Relaxed point defects in C3H3O3N7 (P-1)

Each is one defect in a periodic cell, named by the atoms that it adds and removes. Nearby atoms may have rearranged, and its site needn't be the most stable one. Unless it was free, the lattice is the bulk crystal's, which may come from another functional.

Ga in place of one C atom (C17GaH18N42O18, charge -1), loosely relaxed in r2SCAN+rVV10:
96
Lattice="7.0213 -7.3782 -0.0198 -2.1119 -5.452 -8.9918 8.2395 7.1927 0.0103" pbc="T T T"
C 3.548 -7.045 -8.791
N 5.737 0.104 -8.698
C 7.066 0.135 -8.714
C 9.02 -6.983 -8.585
N 7.684 -6.936 -8.578
N 5.597 -11.376 -8.068
N 11.642 -4.187 -8.109
N 1.43 -3.959 -8.058
N 6.547 -3.999 -8.041
N 3.63 -3.91 -8.008
N 8.738 -3.833 -8.015
H -0.425 -3.97 -7.777
H 7.086 -6.899 -7.742
H 4.629 -3.888 -7.741
H 9.721 -3.691 -7.75
H 0.462 -6.486 -7.495
H 10.694 -6.246 -7.545
C 9.856 -6.923 -7.366
C 7.837 0.015 -7.433
C 12.716 -4.207 -7.323
C 2.506 -3.979 -7.273
C 7.628 -3.904 -7.267
O 5.525 -8.593 -7.179
O 8.232 -1.282 -7.238
O 3.353 -0.882 -7.144
Ga 3.928 -7.283 -6.875
H 7.173 0.407 -6.63
H 9.28 -6.615 -6.489
O 11.087 -1.718 -6.537
N 6.529 -8.571 -6.353
N 4.485 -0.888 -6.289
O 4.999 -1.98 -6.203
O 6.993 -9.638 -5.959
O 7.001 -7.45 -6.029
O 2.024 -7.05 -5.978
H 4.662 -6.287 -5.963
N 10.047 -1.119 -5.963
N 12.771 -4.27 -5.948
N 2.58 -4.076 -5.903
N 7.717 -3.996 -5.895
O 4.786 0.156 -5.745
N 11.682 -4.307 -5.366
N 1.534 -4.379 -5.31
N 6.656 -4.216 -5.298
N 10.774 -4.355 -4.679
N 5.775 -4.415 -4.604
N 8.919 2.544 -4.603
N 7.638 -1.014 -4.418
N 2.355 -1.054 -4.326
N 12.438 -1.379 -4.125
N 6.701 -1.253 -3.818
N 1.417 -1.207 -3.696
N 11.49 -1.457 -3.498
O 8.409 -5.647 -3.262
N 5.568 -1.52 -3.35
O 3.305 -5.763 -3.234
O 6.418 1.497 -3.167
N 0.321 -1.358 -3.146
O 3.04 -3.621 -2.877
N 10.382 -1.542 -2.949
O 6.062 3.62 -2.76
N 3.585 -4.696 -2.723
O 7.963 -3.581 -2.68
N 8.593 -4.62 -2.636
N 6.665 2.57 -2.646
H 5.895 -6.207 -2.478
H 9.025 1.096 -2.395
H 3.936 1.315 -2.427
C 5.44 -1.534 -1.996
O 4.677 -4.633 -1.843
C 0.382 -1.492 -1.768
O 7.775 2.662 -1.803
O 9.67 -4.579 -1.742
H 3.276 -1.558 -1.741
C 5.269 -5.949 -1.62
C 10.428 -1.553 -1.568
C 3.297 1.502 -1.561
H 12.696 0.526 -1.493
H 2.513 0.746 -1.472
C 8.4 1.37 -1.541
N 4.249 -1.492 -1.403
H 7.599 0.647 -1.397
H 13.545 -1.824 -1.31
H 7.382 -1.669 -1.111
N 6.354 -1.6 -1
N 1.464 -1.512 -1.002
N 7.509 5.626 -1.023
N 11.577 -1.582 -0.85
N 9.308 -1.494 -0.849
C 6.063 -5.879 -0.374
N 7.388 -5.87 -0.388
C 9.196 1.515 -0.303
C 4.087 1.566 -0.312
N 5.411 1.604 -0.325
N 10.515 1.614 -0.332
N 4.376 -1.535 -0.056

Ga in place of one C atom (C17GaH18N42O18, charge +1), loosely relaxed in r2SCAN+rVV10:
96
Lattice="7.0213 -7.3782 -0.0198 -2.1119 -5.452 -8.9918 8.2395 7.1927 0.0103" pbc="T T T"
N 2.556 -7.019 -8.926
C 3.863 -6.96 -8.703
N 5.879 0.086 -8.666
C 7.2 0.202 -8.72
N 7.75 -7.181 -8.558
C 9.08 -7.157 -8.6
N 5.528 -11.287 -8.111
N 11.57 -4.235 -8.104
N 8.687 -4.058 -8.07
N 1.368 -3.917 -8.085
N 6.485 -4.143 -8.049
N 3.559 -3.805 -8.005
H 9.694 -4.026 -7.83
H -0.483 -3.888 -7.85
H 7.139 -7.177 -7.713
H 0.634 -6.241 -7.66
H 4.545 -3.736 -7.715
H 10.712 -6.325 -7.562
C 8.023 0.293 -7.494
C 9.929 -7.066 -7.385
C 12.667 -4.246 -7.346
C 7.588 -4.11 -7.297
C 2.428 -3.846 -7.281
O 8.538 -1.065 -7.232
O 3.508 -0.986 -7.189
Ga 4.227 -6.787 -6.793
H 7.424 0.587 -6.627
O 4.706 -8.758 -6.459
H 9.341 -6.799 -6.5
N 9.71 -1.117 -6.529
O 6.272 -7.276 -6.411
N 5.957 -8.548 -6.314
O 10.122 -2.236 -6.317
N 4.627 -0.943 -6.315
O 2.007 -7.246 -6.183
O 5.193 -2.011 -6.236
O 6.788 -9.406 -6.139
N 12.777 -4.429 -5.986
N 7.713 -4.165 -5.925
N 2.469 -3.831 -5.903
O 4.878 0.106 -5.764
H 4.103 -5.805 -5.662
N 11.711 -4.506 -5.359
N 6.656 -4.276 -5.282
N 1.433 -4.18 -5.319
N 10.827 -4.605 -4.649
N 0.575 -4.481 -4.635
N 5.794 -4.379 -4.548
N 2.305 -0.971 -4.436
N 7.795 -0.963 -4.414
N 12.52 -1.057 -3.95
N 1.43 -1.185 -3.74
N 6.914 -1.224 -3.743
N 11.539 -1.313 -3.449
O 8.35 -5.697 -3.268
O 3.207 -5.602 -3.268
N 5.844 -1.522 -3.202
O 6.371 1.586 -3.208
N 0.379 -1.417 -3.127
N 10.418 -1.563 -2.965
O 8.067 -3.572 -2.802
O 2.957 -3.47 -2.835
O 6.127 3.724 -2.788
N 8.616 -4.654 -2.703
N 3.485 -4.56 -2.704
N 6.66 2.635 -2.665
H 5.764 -6.091 -2.489
H 8.913 1.053 -2.422
H 3.935 1.218 -2.441
O 4.542 -4.552 -1.786
O 9.693 -4.63 -1.812
C 0.49 -1.503 -1.754
C 5.765 -1.545 -1.834
O 7.747 2.657 -1.782
H 3.625 -1.706 -1.685
C 5.144 -5.869 -1.616
C 10.48 -1.666 -1.598
C 8.297 1.328 -1.561
C 3.282 1.44 -1.593
H 12.577 0.597 -1.502
H 2.487 0.697 -1.502
H 7.461 0.643 -1.433
H 13.678 -1.947 -1.268
N 4.554 -1.583 -1.273
H 8.255 -1.649 -0.98
N 1.584 -1.441 -1.002
N 7.633 5.568 -0.976
N 11.616 -1.676 -0.873
N 6.713 -1.505 -0.882
N 9.382 -1.703 -0.832
C 5.96 -5.827 -0.381
N 7.279 -5.74 -0.422
N 10.432 1.425 -0.381
C 9.11 1.382 -0.325
C 4.052 1.543 -0.335
N 5.372 1.616 -0.331

Ga in place of one C atom (C17GaH18N42O18, atomic moments summing to 0.8 μB), loosely relaxed in r2SCAN+rVV10:
96
Lattice="7.0213 -7.3782 -0.0198 -2.1119 -5.452 -8.9918 8.2395 7.1927 0.0103" pbc="T T T"
C 3.569 -6.981 -8.753
N 5.796 -0.021 -8.666
C 7.12 0.044 -8.717
C 9.03 -7.051 -8.598
N 7.694 -6.993 -8.582
N 11.627 -4.212 -8.094
N 6.566 -4.032 -8.055
N 5.589 -11.396 -8.046
N 1.427 -3.917 -8.034
N 3.625 -3.865 -8.004
N 8.76 -3.887 -8.047
H -0.435 -3.941 -7.753
H 9.764 -3.833 -7.799
H 7.105 -6.946 -7.739
H 4.62 -3.84 -7.738
H 0.372 -6.211 -7.568
H 10.686 -6.273 -7.548
C 7.915 0.147 -7.469
C 9.867 -6.975 -7.377
C 12.703 -4.218 -7.308
C 7.656 -3.972 -7.289
C 2.509 -3.917 -7.255
O 8.68 -1.061 -7.286
O 5.379 -8.643 -7.088
O 3.402 -0.92 -7.147
Ga 3.964 -7.271 -6.825
O 10.853 -1.583 -6.666
H 7.243 0.306 -6.619
H 9.28 -6.683 -6.502
N 9.812 -0.816 -6.362
N 6.44 -8.571 -6.325
N 4.526 -0.89 -6.297
O 5.082 -1.964 -6.211
O 1.86 -6.787 -6.14
O 6.971 -9.613 -5.961
O 6.898 -7.433 -6.041
N 12.751 -4.265 -5.932
N 2.6 -3.969 -5.884
N 7.748 -4.038 -5.915
H 4.527 -6.314 -5.786
O 4.804 0.162 -5.754
N 11.66 -4.306 -5.35
N 1.567 -4.258 -5.264
N 6.683 -4.253 -5.314
N 10.748 -4.349 -4.67
N 5.801 -4.444 -4.622
N 0.724 -4.517 -4.548
N 7.658 -1.096 -4.403
N 2.311 -1.043 -4.331
N 12.361 -1.443 -4.207
N 6.725 -1.302 -3.79
N 1.39 -1.217 -3.687
N 11.436 -1.497 -3.544
O 3.328 -5.746 -3.252
N 5.601 -1.531 -3.309
O 8.391 -5.666 -3.245
O 6.428 1.494 -3.189
N 0.304 -1.391 -3.117
N 10.343 -1.557 -2.964
O 3.086 -3.603 -2.862
O 6.078 3.612 -2.765
N 3.613 -4.689 -2.723
O 7.928 -3.604 -2.661
N 6.675 2.56 -2.655
N 8.568 -4.638 -2.618
H 5.902 -6.243 -2.464
H 9.017 1.084 -2.415
H 3.921 1.33 -2.407
C 5.469 -1.528 -1.956
O 4.697 -4.661 -1.829
O 7.776 2.647 -1.796
O 9.639 -4.575 -1.72
C 0.393 -1.552 -1.748
H 3.315 -1.532 -1.724
C 5.27 -5.984 -1.61
C 10.422 -1.589 -1.583
C 8.397 1.353 -1.556
H 12.687 0.499 -1.498
H 2.505 0.75 -1.451
C 3.28 1.513 -1.54
N 4.281 -1.448 -1.37
H 7.596 0.63 -1.409
H 13.567 -1.916 -1.246
H 7.413 -1.67 -1.058
N 1.494 -1.565 -1.004
N 6.38 -1.583 -0.959
N 7.537 5.528 -0.974
N 11.575 -1.636 -0.868
N 9.31 -1.53 -0.849
C 6.056 -5.922 -0.358
N 7.38 -5.91 -0.368
N 10.524 1.568 -0.362
C 9.204 1.482 -0.323
C 4.078 1.59 -0.295
N 5.401 1.629 -0.321
N 4.398 -1.447 -0.024

Rh in place of one C atom (C17H18N42O18Rh, charge -1), loosely relaxed in r2SCAN+rVV10:
96
Lattice="7.0213 -7.3782 -0.0198 -2.1119 -5.452 -8.9918 8.2395 7.1927 0.0103" pbc="T T T"
C 9.036 -7.082 -8.63
N 2.5 -7.046 -8.621
N 5.733 0.048 -8.594
C 7.054 0.109 -8.601
N 7.719 -7.081 -8.546
C 3.831 -6.975 -8.549
N 5.598 -11.435 -8.155
N 11.64 -4.182 -8.161
N 1.417 -4.077 -8.134
N 8.749 -3.97 -8.139
N 6.552 -3.904 -8.14
N 3.591 -3.788 -8.084
H -0.413 -3.992 -7.886
H 9.749 -3.936 -7.886
H 4.581 -3.755 -7.808
H 10.692 -6.293 -7.555
H 0.425 -6.272 -7.507
C 9.86 -6.982 -7.404
H 5.423 -5.71 -7.377
C 12.729 -4.216 -7.394
C 7.641 -3.943 -7.378
C 7.857 0.198 -7.362
C 2.489 -3.986 -7.348
O 5.997 -8.926 -7.178
O 8.464 -1.11 -7.19
O 3.393 -0.926 -7.124
Rh 4.921 -7.057 -6.937
H 9.242 -6.68 -6.554
H 7.242 0.435 -6.49
H 4.042 -5.94 -6.367
O 10.181 -2.127 -6.306
N 9.58 -1.07 -6.338
N 6.829 -8.645 -6.246
N 4.478 -0.891 -6.247
O 5.015 -1.975 -6.117
N 12.818 -4.262 -6.018
N 2.574 -4.095 -5.98
N 7.743 -4.017 -6.006
O 0.757 -2.009 -5.996
O 9.809 -0.048 -5.731
O 4.768 0.165 -5.713
O 6.637 -7.568 -5.594
N 1.538 -4.388 -5.379
N 11.748 -4.362 -5.401
N 6.687 -4.199 -5.379
N 0.68 -4.647 -4.677
N 10.863 -4.456 -4.693
N 5.828 -4.361 -4.654
N 12.315 -1.346 -4.396
N 7.42 -1.171 -4.335
N 2.446 -0.954 -4.093
N 11.451 -1.435 -3.658
N 6.536 -1.319 -3.629
N 1.505 -1.21 -3.515
O 3.336 -5.721 -3.354
O 8.376 -5.671 -3.331
O 6.397 1.561 -3.269
N 0.397 -1.492 -3.032
N 5.469 -1.484 -3.034
N 10.387 -1.515 -3.018
O 3.019 -3.605 -2.867
O 6.139 3.703 -2.876
N 3.58 -4.679 -2.775
O 8.047 -3.574 -2.78
N 8.619 -4.645 -2.723
N 6.683 2.622 -2.746
H 5.871 -6.221 -2.541
H 8.965 1.06 -2.484
H 3.915 1.199 -2.498
O 4.655 -4.659 -1.871
O 7.778 2.671 -1.882
O 9.699 -4.639 -1.834
C 5.243 -5.977 -1.679
C 0.408 -1.591 -1.658
C 10.515 -1.609 -1.646
C 5.497 -1.532 -1.649
H 12.67 0.494 -1.563
C 3.284 1.422 -1.634
C 8.359 1.361 -1.625
H 2.48 0.693 -1.535
H 7.546 0.652 -1.449
H 3.38 -1.706 -1.28
H 13.548 -1.885 -1.213
N 4.351 -1.599 -0.972
H 8.4 -1.63 -1.04
N 1.474 -1.574 -0.864
N 11.634 -1.623 -0.918
N 7.522 5.526 -0.921
N 9.432 -1.622 -0.845
N 6.542 -1.48 -0.83
N 7.369 -5.942 -0.469
N 10.508 1.476 -0.453
C 6.046 -5.917 -0.437
C 4.071 1.506 -0.387
C 9.184 1.503 -0.407
N 5.383 1.686 -0.402

Rh in place of one C atom (C17H18N42O18Rh, charge +1), loosely relaxed in r2SCAN+rVV10:
96
Lattice="7.0213 -7.3782 -0.0198 -2.1119 -5.452 -8.9918 8.2395 7.1927 0.0103" pbc="T T T"
N 7.641 -7.287 -8.832
C 8.969 -7.211 -8.815
N 2.62 -6.77 -8.705
C 3.922 -6.534 -8.711
N 5.79 0.12 -8.69
C 7.111 0.22 -8.662
N 5.521 -11.169 -8.061
H 6.89 -7.396 -8.066
N 6.592 -4.402 -8.137
N 11.577 -4.169 -8.13
N 8.754 -3.981 -8.103
N 1.401 -3.919 -7.929
H 9.758 -3.865 -7.853
H -0.511 -3.737 -7.755
H 10.509 -6.301 -7.688
N 3.636 -3.891 -7.681
C 9.752 -7.081 -7.558
H 0.426 -6.129 -7.501
C 7.669 -4.217 -7.361
C 7.875 0.316 -7.4
C 12.635 -4.083 -7.325
H 4.276 -3.148 -7.33
O 3.395 -0.97 -7.321
Rh 4.806 -5.639 -7.233
O 8.513 -0.986 -7.249
O 5.836 -7.386 -7.052
C 2.37 -3.917 -7.056
H 9.114 -6.857 -6.697
H 7.233 0.512 -6.538
H 3.693 -6.322 -6.447
O 5.113 -1.909 -6.357
N 4.494 -0.857 -6.447
O 10.166 -2.028 -6.288
N 9.578 -0.963 -6.343
O 7.107 -8.869 -6.098
N 6.532 -7.787 -5.954
N 7.701 -4.276 -5.978
N 12.706 -4.149 -5.952
O 4.699 0.19 -5.889
N 2.338 -3.972 -5.701
O 9.79 0.06 -5.719
N 6.564 -4.355 -5.488
N 11.643 -4.33 -5.343
N 1.219 -4.196 -5.201
O 6.563 -7.052 -4.98
N 5.556 -4.433 -4.953
N 10.768 -4.495 -4.635
N 8.521 2.779 -4.594
N 12.412 -1.388 -4.465
N 7.422 -1.375 -4.43
N 2.475 -1.108 -4.341
N 11.51 -1.479 -3.785
N 6.58 -1.619 -3.701
N 1.598 -1.371 -3.667
O 3.267 -5.804 -3.301
N 10.408 -1.58 -3.208
O 8.566 -5.91 -3.144
N 5.571 -1.95 -3.064
N 0.542 -1.681 -3.101
O 6.324 1.42 -3.111
O 8.043 -3.817 -2.766
O 2.922 -3.697 -2.802
N 3.521 -4.754 -2.737
O 6.073 3.549 -2.66
N 8.692 -4.83 -2.613
N 6.64 2.474 -2.588
H 5.918 -6.242 -2.497
H 9.068 1.026 -2.519
H 4.166 1.331 -2.272
O 4.641 -4.693 -1.903
C 10.476 -1.68 -1.852
O 7.797 2.516 -1.803
C 5.255 -5.993 -1.662
O 9.749 -4.665 -1.677
C 5.59 -1.697 -1.708
C 0.542 -1.628 -1.729
C 8.423 1.207 -1.653
H 7.635 0.458 -1.584
H 12.699 0.459 -1.556
H 13.7 -2.009 -1.376
H 2.762 0.651 -1.376
C 3.467 1.487 -1.447
H 3.487 -1.885 -1.261
H 8.291 -1.686 -1.282
N 9.352 -1.772 -1.122
N 11.571 -1.671 -1.068
N 4.464 -1.699 -0.996
N 7.633 5.513 -1.024
N 1.58 -1.521 -0.907
N 6.631 -1.356 -0.934
C 6.015 -5.867 -0.396
N 7.332 -5.751 -0.387
C 9.215 1.25 -0.403
N 10.516 1.481 -0.418
C 4.186 1.612 -0.151
N 5.485 1.695 -0.076

Rh in place of one C atom (C17H18N42O18Rh, charge +3), loosely relaxed in r2SCAN+rVV10:
96
Lattice="7.0213 -7.3782 -0.0198 -2.1119 -5.452 -8.9918 8.2395 7.1927 0.0103" pbc="T T T"
C 9.169 -7.204 -8.984
C 7.1 0.145 -8.681
N 5.792 0.162 -8.742
H 7.083 -7.584 -8.459
N 6.547 -4.488 -7.967
N 11.53 -4.185 -7.947
N 8.709 -4.082 -7.923
N 5.476 -11.171 -7.824
N 1.352 -3.918 -7.758
C 9.847 -7.115 -7.663
H 10.626 -6.349 -7.706
H 9.715 -3.957 -7.669
N 3.604 -4.045 -7.641
O 5.802 -7.614 -7.511
H 0.375 -6.167 -7.496
Rh 4.76 -5.874 -7.497
H -0.565 -3.76 -7.498
O 3.442 -1.034 -7.419
C 7.878 0.221 -7.428
H 4.288 -3.321 -7.305
O 8.574 -1.046 -7.306
C 7.621 -4.29 -7.172
C 12.579 -4.173 -7.125
C 2.368 -4.029 -6.943
H 9.145 -6.911 -6.849
H 3.587 -6.6 -6.832
H 7.206 0.376 -6.578
N 4.521 -0.974 -6.529
O 5.11 -2.049 -6.447
N 9.677 -0.978 -6.419
N 6.411 -7.554 -6.323
O 10.265 -2.032 -6.326
O 7.247 -8.393 -6.059
O 4.762 0.056 -5.951
O 9.907 0.088 -5.872
N 12.633 -4.382 -5.765
N 7.713 -4.244 -5.801
O 6.048 -6.592 -5.612
N 2.411 -4.153 -5.597
N 11.559 -4.579 -5.181
N 6.65 -4.198 -5.163
N 1.297 -4.303 -5.046
N 4.627 -8.748 -4.685
N 7.485 -1.302 -4.551
N 10.67 -4.782 -4.499
N 5.773 -4.158 -4.438
N 2.5 -1.124 -4.367
N 8.608 2.729 -4.409
N 11.963 -1.569 -3.993
N 6.585 -1.451 -3.885
N 1.589 -1.304 -3.717
N 10.853 -1.618 -3.428
N 5.47 -1.594 -3.311
N 0.482 -1.5 -3.177
O 3.315 -5.699 -3.137
O 8.365 -5.796 -2.951
O 6.306 1.341 -2.954
O 8.024 -3.656 -2.631
O 2.804 -3.631 -2.622
N 8.603 -4.725 -2.454
N 3.471 -4.648 -2.545
O 6.063 3.474 -2.523
H 9.125 1.042 -2.352
N 6.621 2.398 -2.435
H 5.943 -5.921 -2.316
C 10.857 -1.674 -2.077
H 3.98 1.296 -2.123
C 5.51 -1.552 -1.981
H 8.836 -2.299 -1.83
C 0.481 -1.563 -1.82
O 9.671 -4.6 -1.553
O 4.541 -4.527 -1.646
O 7.761 2.439 -1.621
C 5.256 -5.787 -1.476
H 7.683 0.359 -1.532
C 8.431 1.146 -1.511
N 9.684 -1.84 -1.448
H 13.636 -1.731 -1.383
H 12.752 0.608 -1.448
N 4.236 -1.433 -1.308
C 3.308 1.518 -1.289
H 2.515 -1.672 -1.23
N 11.864 -1.58 -1.19
N 6.544 -1.416 -1.164
H 2.538 0.751 -1.182
N 7.614 5.638 -1.075
N 1.513 -1.598 -0.96
C 5.987 -5.738 -0.19
N 7.306 -5.615 -0.151
C 9.184 1.159 -0.238
N 10.485 1.38 -0.237
N 9.974 -1.947 -0.137
N 4.499 -1.104 -0.127
C 5.979 -1.025 -0.016
C 4.069 1.617 -0.011
N 5.377 1.61 -0.014

Rh in place of one C atom (C17H18N42O18Rh, charge -3), loosely relaxed in r2SCAN+rVV10:
96
Lattice="7.0213 -7.3782 -0.0198 -2.1119 -5.452 -8.9918 8.2395 7.1927 0.0103" pbc="T T T"
H 6.978 -10.625 -8.64
N 5.964 -10.527 -8.575
N 2.426 -7.21 -8.568
N 7.621 -7.23 -8.522
C 8.937 -7.166 -8.496
C 3.746 -7.117 -8.516
N 5.694 0.377 -8.46
C 7.014 0.388 -8.504
N 1.625 -4.239 -8.378
N 3.571 -10.488 -8.273
N 3.802 -3.996 -8.313
N 6.539 -4.126 -8.229
H 4.834 -3.988 -8.061
N 8.794 -4.033 -8.089
H 10.797 -3.344 -8.106
C 2.68 -4.119 -7.581
H 0.475 -6.088 -7.48
C 7.633 -4.122 -7.439
H 5.51 -6.965 -7.342
C 7.838 0.488 -7.28
C 4.428 -7.06 -7.178
C 9.684 -7.146 -7.217
O 3.444 -1.011 -7.194
Rh 5.048 -9.796 -7.106
H 10.371 -6.3 -7.144
O 8.262 -0.87 -6.994
H 4.102 -6.14 -6.663
O 0.822 -2.116 -6.651
O 4.072 -8.147 -6.39
H 8.985 -7.166 -6.378
H 7.252 0.885 -6.445
N 6.731 -8.987 -6.342
O 5.13 -2.061 -6.313
N 4.484 -1.025 -6.274
N 2.743 -4.164 -6.205
N 7.63 -4.241 -6.05
N 9.349 -0.933 -6.06
O 9.742 -2.053 -5.877
O 6.761 -7.942 -5.652
N 1.678 -4.266 -5.581
O 4.644 -0.058 -5.554
O 9.702 0.117 -5.559
N 6.567 -4.47 -5.481
N 12.658 -3.459 -5.326
N 11.647 -4.079 -5.171
N 10.702 -4.717 -4.909
N 5.678 -4.671 -4.788
N 0.822 -4.366 -4.84
N 2.17 -1.338 -4.246
N 7.354 -1.212 -4.185
N 12.693 -1.003 -3.902
O 8.462 -5.866 -3.459
N 1.298 -1.446 -3.523
N 6.45 -1.439 -3.531
N 11.723 -1.274 -3.379
O 6.526 1.707 -3.415
O 3.252 -5.754 -3.274
O 8.233 -3.739 -2.977
N 5.377 -1.687 -2.97
N 8.763 -4.831 -2.905
O 2.958 -3.623 -2.876
N 0.227 -1.584 -2.911
N 10.578 -1.546 -2.937
N 3.536 -4.693 -2.755
H 4.065 1.027 -2.758
N 6.709 2.671 -2.696
H 9.157 1.194 -2.586
O 6.025 3.659 -2.552
H 5.735 -6.358 -2.388
O 9.876 -4.833 -2.032
O 4.649 -4.621 -1.943
C 3.465 1.231 -1.867
O 7.868 2.695 -1.892
H 2.66 0.502 -1.749
H 7.684 0.64 -1.713
C 8.489 1.376 -1.742
C 5.404 -1.722 -1.585
C 10.583 -1.661 -1.566
C 5.208 -5.925 -1.536
C 0.314 -1.517 -1.539
H 3.278 -1.846 -1.193
H 12.6 0.659 -1.207
H 8.458 -1.801 -1.131
H 13.453 -1.715 -1.016
N 4.261 -1.801 -0.899
N 9.446 -1.745 -0.854
N 6.451 -1.64 -0.767
N 1.407 -1.461 -0.782
N 7.447 5.723 -0.77
N 7.435 -5.604 -0.655
N 11.631 -1.645 -0.74
C 4.281 1.287 -0.628
N 5.598 1.425 -0.636
C 9.228 1.414 -0.465
C 6.126 -5.556 -0.426
N 10.554 1.476 -0.415

Rh in place of one C atom (C17H18N42O18Rh, charge -2, atomic moments summing to 0.9 μB), loosely relaxed in r2SCAN+rVV10:
96
Lattice="7.0213 -7.3782 -0.0198 -2.1119 -5.452 -8.9918 8.2395 7.1927 0.0103" pbc="T T T"
N 2.433 -7.073 -8.696
C 3.753 -7.009 -8.647
H 6.945 -10.585 -8.532
N 5.92 -10.474 -8.534
N 7.597 -7.269 -8.509
C 8.914 -7.192 -8.498
C 7.043 0.356 -8.507
N 5.722 0.346 -8.44
N 1.598 -4.125 -8.34
N 3.79 -3.979 -8.278
N 3.523 -10.548 -8.209
N 6.553 -4.146 -8.199
N 8.802 -4.054 -8.076
H 4.819 -3.984 -8.026
H 10.745 -3.421 -8.04
H 5.528 -6.928 -7.456
H 0.507 -6.103 -7.491
C 2.664 -4.057 -7.547
C 7.648 -4.141 -7.412
C 4.443 -7.003 -7.319
C 7.888 0.445 -7.295
C 9.68 -7.152 -7.23
H 10.375 -6.311 -7.199
O 3.428 -1.02 -7.184
Rh 5.005 -9.809 -7.039
O 8.36 -0.907 -7.047
H 4.123 -6.128 -6.736
O 4.037 -8.143 -6.616
O 0.743 -2.106 -6.523
H 9.001 -7.132 -6.376
H 7.307 0.797 -6.437
N 6.669 -8.946 -6.254
O 5.13 -2.046 -6.299
N 4.482 -1.015 -6.271
N 2.742 -4.127 -6.172
N 9.427 -0.96 -6.108
N 7.65 -4.262 -6.022
O 9.821 -2.081 -5.905
O 6.667 -7.879 -5.621
O 4.643 -0.033 -5.571
O 9.782 0.092 -5.609
N 6.581 -4.486 -5.46
N 1.688 -4.278 -5.541
N 12.822 -3.635 -5.341
N 11.755 -4.179 -5.173
N 10.773 -4.724 -4.884
N 5.683 -4.688 -4.78
N 0.836 -4.414 -4.8
N 7.393 -1.213 -4.291
N 2.175 -1.312 -4.221
N 12.599 -1.092 -3.947
N 6.484 -1.442 -3.648
N 1.29 -1.426 -3.516
O 8.439 -5.855 -3.42
N 11.629 -1.333 -3.412
O 6.521 1.681 -3.363
O 3.284 -5.781 -3.254
N 5.407 -1.7 -3.096
O 8.178 -3.727 -2.96
N 8.726 -4.808 -2.88
O 2.974 -3.644 -2.878
N 0.216 -1.565 -2.909
N 10.503 -1.571 -2.925
N 3.546 -4.713 -2.74
H 4.056 1.073 -2.713
N 6.717 2.656 -2.661
H 9.156 1.187 -2.56
O 6.038 3.655 -2.538
H 5.746 -6.36 -2.345
O 9.846 -4.782 -2.018
O 4.647 -4.633 -1.898
O 7.865 2.68 -1.857
C 3.447 1.289 -1.831
C 5.422 -1.679 -1.715
H 2.649 0.553 -1.709
H 7.689 0.624 -1.685
C 8.492 1.361 -1.711
C 10.535 -1.683 -1.552
C 5.199 -5.931 -1.503
C 0.315 -1.517 -1.535
H 3.292 -1.772 -1.311
H 12.596 0.639 -1.182
H 8.412 -1.805 -1.116
N 4.276 -1.699 -1.027
H 13.468 -1.736 -0.991
N 6.466 -1.6 -0.888
N 9.405 -1.78 -0.836
N 1.418 -1.466 -0.794
N 11.597 -1.66 -0.747
N 7.459 5.714 -0.749
N 7.414 -5.583 -0.585
C 4.256 1.367 -0.592
N 5.576 1.449 -0.598
C 6.094 -5.563 -0.368
C 9.237 1.394 -0.438
N 10.564 1.456 -0.403

Rh in place of one C atom (C17H18N42O18Rh, atomic moments summing to 0.9 μB), loosely relaxed in r2SCAN+rVV10:
96
Lattice="7.0213 -7.3782 -0.0198 -2.1119 -5.452 -8.9918 8.2395 7.1927 0.0103" pbc="T T T"
C 4.192 -7.031 -8.766
N 7.411 -6.978 -8.689
N 2.878 -7.106 -8.587
C 8.744 -7.001 -8.607
N 5.824 -0.063 -8.479
C 7.144 0.041 -8.504
N 5.558 -11.542 -8.114
N 11.602 -4.265 -8.132
N 1.418 -4.156 -8.122
N 8.763 -3.911 -8.148
N 6.566 -3.817 -8.132
N 3.567 -3.729 -8.125
H 9.772 -3.912 -7.905
H 4.543 -3.553 -7.864
H -0.463 -4.119 -7.835
H 10.324 -6.186 -7.458
H 0.486 -6.279 -7.405
H 5.459 -5.425 -7.442
C 12.685 -4.31 -7.356
C 2.506 -4.04 -7.361
C 7.665 -3.854 -7.379
Rh 5.502 -7.057 -7.303
C 9.514 -6.909 -7.343
C 7.976 0.126 -7.285
O 6.013 -9.054 -7.163
O 8.67 -1.148 -7.202
O 3.078 -0.848 -7.107
H 4.799 -5.675 -6.809
H 8.878 -6.653 -6.492
N 9.785 -1.12 -6.35
H 7.371 0.279 -6.389
O 10.395 -2.171 -6.345
N 4.216 -0.818 -6.271
N 6.826 -8.882 -6.165
O 4.733 -1.909 -6.151
N 2.668 -4.259 -6.01
N 12.775 -4.331 -5.981
N 7.77 -3.914 -6.004
O 6.918 -7.67 -5.754
O 4.539 0.239 -5.774
O 0.425 -2.431 -5.671
O 10.009 -0.107 -5.725
N 1.663 -4.606 -5.372
N 11.708 -4.4 -5.355
N 6.703 -4.056 -5.386
N 5.827 -4.197 -4.674
N 10.83 -4.465 -4.636
N 9.081 2.279 -4.641
N 7.199 -1.143 -4.486
N 12.491 -1.267 -4.259
N 2.4 -0.959 -4.102
N 6.329 -1.272 -3.764
N 11.574 -1.4 -3.6
N 1.497 -1.201 -3.458
O 3.378 -5.684 -3.355
O 8.33 -5.659 -3.343
O 6.389 1.6 -3.259
N 10.467 -1.543 -3.058
N 5.289 -1.409 -3.104
O 8.048 -3.536 -2.865
N 0.41 -1.454 -2.916
N 8.579 -4.624 -2.752
O 3.073 -3.577 -2.824
O 6.098 3.733 -2.836
N 3.622 -4.657 -2.747
N 6.663 2.661 -2.732
H 5.843 -6.284 -2.511
H 8.974 1.12 -2.477
H 3.824 1.221 -2.493
O 7.775 2.724 -1.885
O 4.683 -4.68 -1.831
O 9.615 -4.624 -1.81
C 5.221 -6.023 -1.65
C 10.444 -1.575 -1.679
C 5.487 -1.516 -1.741
C 0.474 -1.609 -1.552
C 3.204 1.439 -1.62
C 8.36 1.422 -1.624
H 12.62 0.48 -1.542
H 2.406 0.705 -1.505
H 7.55 0.709 -1.458
H 8.231 -1.557 -1.328
H 13.646 -2.013 -1.111
N 6.653 -1.486 -1.1
H 3.462 -1.692 -1.022
N 9.274 -1.545 -1.03
N 4.481 -1.619 -0.871
N 1.55 -1.587 -0.771
N 11.472 -1.584 -0.825
N 7.601 5.453 -0.8
N 10.507 1.524 -0.458
C 6.016 -5.997 -0.405
N 7.337 -6.036 -0.43
C 4.017 1.526 -0.387
C 9.186 1.569 -0.407
N 5.313 1.789 -0.43
